Relaxed structures: Fd-3m C(110) on R3c BaB2O4(11-20)

10 cells of C(110) on 1 of BaB2O4(11-20), with [3-3-2] along [1-10-1]; the film is strained by +0.9% and −0.4% in the plane and +0.1% along its normal. The learned potential PET-MAD placed the film on the substrate, for up to three pairs of terminations. DFT then relaxed up to 6 Å on each side of the interface, with the rest of the substrate held and the rest of the film rigid, and the same atoms of each slab alone.

The strained slab of Fd-3m C(110) alone (C220H20), relaxed in r2SCAN+rVV10:
240
Lattice="8.3411 0 0 -2.1514 10.797 0 0 0 26.88" pbc="T T F"
C 3.338 0.026 6.807
C 7.043 1.026 6.806
C 5.625 1.107 6.805
C 0.988 2.109 6.807
C -0.43 2.185 6.808
C 3.277 3.187 6.808
C 1.859 3.267 6.807
C 4.146 4.346 6.808
C 5.565 4.267 6.807
C -0.49 5.345 6.808
C 6.433 5.427 6.807
C 1.796 6.424 6.807
C 0.378 6.505 6.808
C 4.084 7.508 6.808
C 2.666 7.583 6.808
C 6.372 8.585 6.806
C 4.954 8.667 6.806
C -1.1 9.744 6.808
C 0.318 9.664 6.807
C 2.605 10.745 6.806
C 7.475 0.09 7.861
C 2.908 0.965 7.861
C 1.421 1.171 7.862
C 5.194 2.042 7.861
C 3.707 2.248 7.862
C 7.481 3.124 7.863
C 5.993 3.326 7.86
C 1.428 4.204 7.862
C -0.059 4.407 7.862
C 3.715 5.285 7.862
C 2.228 5.487 7.862
C 6.001 6.366 7.861
C 4.514 6.569 7.863
C -0.051 7.444 7.862
C 6.803 7.648 7.861
C 2.236 8.524 7.862
C 0.749 8.727 7.862
C 4.524 9.604 7.862
C 3.037 9.807 7.86
C -1.531 10.684 7.862
C 3.293 0.12 9.155
C 7.091 0.935 9.155
C 5.58 1.199 9.155
C 1.037 2.017 9.155
C 7.868 2.279 9.156
C 3.328 3.097 9.155
C 1.817 3.359 9.155
C 5.614 4.173 9.154
C 4.105 4.441 9.154
C -0.444 5.253 9.154
C 6.387 5.52 9.154
C 1.843 6.333 9.155
C 0.332 6.598 9.155
C 4.131 7.415 9.156
C 2.62 7.677 9.154
C 6.419 8.492 9.155
C 4.909 8.758 9.155
C 0.365 9.573 9.155
C -1.146 9.837 9.154
C 2.652 10.651 9.153
C 7.462 0.123 10.407
C 2.922 0.932 10.407
C 1.408 1.202 10.407
C 5.209 2.012 10.407
C 3.696 2.282 10.407
C 7.496 3.092 10.407
C 5.983 3.362 10.407
C 1.442 4.171 10.407
C -0.071 4.441 10.407
C 3.73 5.251 10.407
C 2.216 5.521 10.407
C 6.017 6.331 10.407
C 4.503 6.601 10.407
C -0.037 7.411 10.407
C 6.791 7.681 10.407
C 2.25 8.49 10.407
C 0.737 8.76 10.407
C 4.537 9.57 10.407
C 3.024 9.84 10.407
C -1.517 10.65 10.407
C 3.292 0.123 11.667
C 7.092 0.932 11.667
C 5.579 1.202 11.667
C 1.038 2.012 11.667
C 7.866 2.282 11.667
C 3.326 3.092 11.667
C 1.812 3.362 11.667
C 5.613 4.171 11.667
C 4.099 4.441 11.667
C -0.441 5.251 11.667
C 6.387 5.521 11.667
C 1.846 6.331 11.667
C 0.333 6.601 11.667
C 4.133 7.411 11.667
C 2.62 7.681 11.667
C 6.421 8.49 11.667
C 4.907 8.76 11.667
C 0.367 9.57 11.667
C -1.147 9.84 11.667
C 2.654 10.65 11.667
C 7.462 0.123 12.927
C 2.922 0.932 12.927
C 1.408 1.202 12.927
C 5.209 2.012 12.927
C 3.696 2.282 12.927
C 7.496 3.092 12.927
C 5.983 3.362 12.927
C 1.442 4.171 12.927
C -0.071 4.441 12.927
C 3.73 5.251 12.927
C 2.216 5.521 12.927
C 6.017 6.331 12.927
C 4.503 6.601 12.927
C -0.037 7.411 12.927
C 6.791 7.681 12.927
C 2.25 8.49 12.927
C 0.737 8.76 12.927
C 4.537 9.57 12.927
C 3.024 9.84 12.927
C -1.517 10.65 12.927
C 3.292 0.123 14.186
C 7.092 0.932 14.186
C 5.579 1.202 14.186
C 1.038 2.012 14.186
C 7.866 2.282 14.186
C 3.326 3.092 14.186
C 1.812 3.362 14.186
C 5.613 4.171 14.186
C 4.099 4.441 14.186
C -0.441 5.251 14.186
C 6.387 5.521 14.186
C 1.846 6.331 14.186
C 0.333 6.601 14.186
C 4.133 7.411 14.186
C 2.62 7.681 14.186
C 6.421 8.49 14.186
C 4.907 8.76 14.186
C 0.367 9.57 14.186
C -1.147 9.84 14.186
C 2.654 10.65 14.186
C 7.462 0.123 15.446
C 2.922 0.932 15.446
C 1.408 1.202 15.446
C 5.209 2.012 15.446
C 3.696 2.282 15.446
C 7.496 3.092 15.446
C 5.983 3.362 15.446
C 1.442 4.171 15.446
C -0.071 4.441 15.446
C 3.73 5.251 15.446
C 2.216 5.521 15.446
C 6.017 6.331 15.446
C 4.503 6.601 15.446
C -0.037 7.411 15.446
C 6.791 7.681 15.446
C 2.25 8.49 15.446
C 0.737 8.76 15.446
C 4.537 9.57 15.446
C 3.024 9.84 15.446
C -1.517 10.65 15.446
C 3.292 0.122 16.699
C 7.093 0.932 16.699
C 5.579 1.202 16.699
C 1.039 2.011 16.699
C 7.866 2.282 16.699
C 3.326 3.091 16.699
C 1.812 3.361 16.699
C 5.613 4.171 16.699
C 4.099 4.441 16.699
C -0.441 5.25 16.699
C 6.386 5.521 16.699
C 1.847 6.33 16.699
C 0.333 6.601 16.699
C 4.134 7.41 16.699
C 2.62 7.68 16.699
C 6.421 8.489 16.699
C 4.907 8.76 16.699
C 0.367 9.569 16.699
C -1.147 9.84 16.699
C 2.654 10.649 16.699
C 7.464 0.119 17.955
C 2.921 0.935 17.955
C 1.41 1.199 17.955
C 5.208 2.014 17.955
C 3.697 2.279 17.955
C 7.495 3.094 17.955
C 5.984 3.358 17.955
C 1.441 4.174 17.955
C -0.07 4.438 17.955
C 3.729 5.253 17.955
C 2.218 5.518 17.955
C 6.016 6.333 17.955
C 4.505 6.597 17.955
C -0.038 7.413 17.955
C 6.792 7.677 17.955
C 2.249 8.492 17.955
C 0.738 8.757 17.955
C 4.536 9.572 17.955
C 3.025 9.836 17.955
C -1.518 10.652 17.955
C 3.298 0.104 19.182
C 7.087 0.95 19.182
C 5.585 1.184 19.182
C 1.033 2.03 19.182
C 7.872 2.263 19.182
C 3.32 3.11 19.182
C 1.818 3.343 19.182
C 5.608 4.189 19.182
C 4.106 4.423 19.182
C -0.446 5.269 19.182
C 6.393 5.502 19.182
C 1.841 6.349 19.182
C 0.339 6.582 19.182
C 4.128 7.428 19.182
C 2.626 7.662 19.182
C 6.415 8.508 19.182
C 4.913 8.742 19.182
C 0.361 9.588 19.182
C -1.141 9.821 19.182
C 2.649 10.668 19.182
H 7.346 0.409 20.094
H 3.04 0.646 20.094
H 1.292 1.488 20.094
H 5.327 1.725 20.094
H 3.579 2.568 20.094
H 7.614 2.805 20.094
H 5.867 3.648 20.094
H 1.56 3.885 20.094
H -0.187 4.727 20.094
H 3.847 4.964 20.094
H 2.1 5.807 20.094
H 6.134 6.044 20.094
H 4.387 6.887 20.094
H 0.081 7.124 20.094
H 6.674 7.966 20.094
H 2.368 8.204 20.094
H 0.62 9.046 20.094
H 4.655 9.283 20.094
H 2.908 10.126 20.094
H -1.399 10.363 20.094
